Orthorhombic SrMgLa2O5 from first principles

This crystal was built from BaMgLa2O5 (Immm; itself a constructed crystal) by replacing Ba by Sr.

r2SCAN: meta-GGA DFT (VASP), gave the structure
HSE06: hybrid DFT (VASP), at the r2SCAN geometry
PBEsol: plane-wave DFT (VASP), relaxed for itself
MACE-MPA-0: machine-learned potential, relaxed for itself

Computing times, on virtual CPUs of a shared Intel Xeon server
Method | k-points | One run
r2SCAN (VASP) | 7×7×7 | 1.9 min on 6 CPUs
PBEsol (VASP) | 7×7×7 | 5.6 min on 1 CPU
rSCAN (VASP) | 7×7×7 | 3.3 min on 4 CPUs
TASK (VASP) | 7×7×7 | 10 min on 1 CPU
DD-r2SCANH (VASP) | 4×4×4 | 5.7 min on 16 CPUs
HSE06 (VASP) | 4×4×4 | 5.1 min on 16 CPUs
MACE-MPA-0 | n/a | under 1 s on 1 CPU
One run is the wall time to compute the 9-atom cell from scratch, at fixed geometry with those k-points, plus any analysis of its bands, orbitals and charges, which differs between methods. One run of DD-r2SCANH (VASP) leaves out the run for its permittivity.

A machine-learned potential finds that this structure, once disturbed, distorts and gains at least 23 meV per atom.

Property | r2SCAN | HSE06 | PBEsol | MACE-MPA-0
Band gap (eV) | 3.24 | 4.26 | 2.77 | n/a
Formation energy (eV/atom) | −3.335 | n/a | −3.118 | −3.171
Volume per atom (Å³) | 15.06 | n/a | 14.82 | 15.39
Bulk modulus (GPa) | n/a | n/a | 114 | 107
Harmonic-mean electron mass (m_e) | n/a | n/a | 0.993 | n/a
Harmonic-mean hole mass (m_e) | 1.54 | n/a | 1.59 | n/a

In r2SCAN the gap is indirect; the valence edge is mainly O p; the conduction edge is mainly La d and Sr d.

At 0 K, PBEsol finds it unstable, with imaginary vibration at the zone centre (down to 73i cm⁻¹).

{"space_group": "Immm (No. 71)", "abc_angstrom": [3.841, 5.959, 11.845], "angles": [90, 90, 90], "sites": [["O", "2d", 0, 0.5, 0], ["O", "8l", 0, 0.2457, 0.3612], ["Mg", "2c", 0, 0, 0.5], ["Sr", "2a", 0, 0, 0], ["La", "4j", 0, 0.5, 0.2034]]}

La has 7 O at 2.41 to 2.53 Å; Mg has 6 O at 1.92 to 2.20 Å.